Relaxed structures from a DFT study of these cases:
- Pt in place of one Rh atom in the top plane of the Rh(100) surface
- Pt in place of one Rh atom 1.8 Å below the Rh(100) surface
- Pt in place of one Rh atom 3.7 Å below the Rh(100) surface

They can include metastable forms, forms that only their symmetry keeps from distorting, and reference structures, such as a clean host or a free molecule. Many lattices were held, and may come from another functional. Learned potentials proposed many of the starting structures, and made any amorphous part.

A slab (1 Pt and 47 Rh atoms), relaxed in rev-vdW-DF2 with the first 16 atoms held:
48
Lattice="7.6136 0 0 0 7.6136 0 0 0 23" pbc="T T F"
Rh 1.903 0 5.5
Rh 5.71 0 5.5
Rh 0 1.903 5.5
Rh 3.807 1.903 5.5
Rh 1.903 3.807 5.5
Rh 5.71 3.807 5.5
Rh 0 5.71 5.5
Rh 3.807 5.71 5.5
Rh 0 0 7.403
Rh 3.807 0 7.403
Rh 1.903 1.903 7.403
Rh 5.71 1.903 7.403
Rh 0 3.807 7.403
Rh 3.807 3.807 7.403
Rh 1.903 5.71 7.403
Rh 5.71 5.71 7.403
Rh 1.903 0.001 9.298
Rh 5.71 0 9.294
Rh 0 1.903 9.294
Rh 3.807 1.903 9.294
Rh 1.903 3.805 9.298
Rh 5.71 3.806 9.294
Rh 3.808 5.71 9.297
Rh 7.612 5.71 9.298
Rh 0 0 11.215
Rh 3.807 0 11.215
Rh 1.903 1.903 11.222
Rh 5.71 1.903 11.215
Rh 0 3.806 11.215
Rh 3.807 3.806 11.215
Rh 1.903 5.71 11.221
Rh 5.71 5.71 11.222
Rh 1.903 0.012 13.114
Rh 5.71 0.003 13.125
Rh 3.81 1.903 13.125
Rh 7.61 1.903 13.124
Rh 1.903 3.795 13.114
Rh 5.71 3.803 13.125
Rh 3.819 5.71 13.114
Rh 7.602 5.71 13.114
Rh 1.903 1.903 14.946
Rh 5.71 1.904 14.95
Rh 5.71 5.71 14.946
Rh 3.814 0.008 14.96
Rh 7.606 0.008 14.96
Rh 3.814 3.8 14.96
Rh 7.606 3.8 14.96
Pt 1.903 5.71 15.009

A slab (1 Pt and 47 Rh atoms), relaxed in rev-vdW-DF2 with the first 16 atoms held:
48
Lattice="7.6136 0 0 0 7.6136 0 0 0 23" pbc="T T F"
Rh 1.903 0 5.5
Rh 5.71 0 5.5
Rh 0 1.903 5.5
Rh 3.807 1.903 5.5
Rh 1.903 3.807 5.5
Rh 5.71 3.807 5.5
Rh 0 5.71 5.5
Rh 3.807 5.71 5.5
Rh 0 0 7.403
Rh 3.807 0 7.403
Rh 1.903 1.903 7.403
Rh 5.71 1.903 7.403
Rh 0 3.807 7.403
Rh 3.807 3.807 7.403
Rh 1.903 5.71 7.403
Rh 5.71 5.71 7.403
Rh 1.904 -0.001 9.293
Rh 5.71 -0.001 9.293
Rh 0 1.903 9.295
Rh 3.807 1.903 9.298
Rh 1.904 3.807 9.293
Rh 5.71 3.807 9.293
Rh 0 5.71 9.298
Rh 3.807 5.71 9.294
Rh 1.915 1.903 11.209
Rh 5.699 1.903 11.209
Rh 0 3.818 11.209
Rh 3.807 3.809 11.218
Rh 1.906 5.71 11.218
Rh 5.708 5.71 11.218
Rh 0 7.603 11.209
Rh 3.807 7.611 11.218
Pt 0 1.903 13.126
Rh 3.807 1.903 13.123
Rh 1.914 3.817 13.128
Rh 5.7 3.818 13.128
Rh 0 5.71 13.123
Rh 3.807 5.71 13.131
Rh 1.914 7.603 13.128
Rh 5.7 7.603 13.128
Rh 3.807 0.001 14.961
Rh 1.922 1.903 14.971
Rh 5.692 1.903 14.971
Rh 0 3.825 14.971
Rh 3.807 3.806 14.961
Rh 1.902 5.71 14.961
Rh 5.711 5.71 14.961
Rh 0 7.596 14.971

A slab (1 Pt and 47 Rh atoms), relaxed in rev-vdW-DF2 with the first 16 atoms held:
48
Lattice="7.6136 0 0 0 7.6136 0 0 0 23" pbc="T T F"
Rh 1.903 0 5.5
Rh 5.71 0 5.5
Rh 0 1.903 5.5
Rh 3.807 1.903 5.5
Rh 1.903 3.807 5.5
Rh 5.71 3.807 5.5
Rh 0 5.71 5.5
Rh 3.807 5.71 5.5
Rh 0 0 7.403
Rh 3.807 0 7.403
Rh 1.903 1.903 7.403
Rh 5.71 1.903 7.403
Rh 0 3.807 7.403
Rh 3.807 3.807 7.403
Rh 1.903 5.71 7.403
Rh 5.71 5.71 7.403
Rh 1.904 0 9.297
Rh 5.71 0 9.297
Rh 0 1.892 9.289
Rh 3.807 1.903 9.297
Rh 1.914 3.807 9.289
Rh 5.699 3.807 9.289
Rh 0 5.721 9.288
Rh 3.807 5.711 9.297
Rh 0 0 11.224
Rh 3.807 0 11.226
Rh 1.916 1.891 11.225
Rh 5.698 1.891 11.225
Pt 0 3.807 11.225
Rh 3.807 3.807 11.225
Rh 1.916 5.723 11.225
Rh 5.698 5.723 11.225
Rh 1.905 0 13.138
Rh 5.709 0 13.138
Rh 0 1.892 13.149
Rh 3.807 1.902 13.138
Rh 1.914 3.807 13.149
Rh 5.699 3.807 13.149
Rh 0 5.721 13.149
Rh 3.807 5.712 13.138
Rh 0 0 14.966
Rh 3.807 0 14.971
Rh 1.905 1.902 14.973
Rh 5.709 1.902 14.973
Rh 0 3.807 14.972
Rh 3.807 3.807 14.966
Rh 1.905 5.711 14.973
Rh 5.709 5.712 14.973
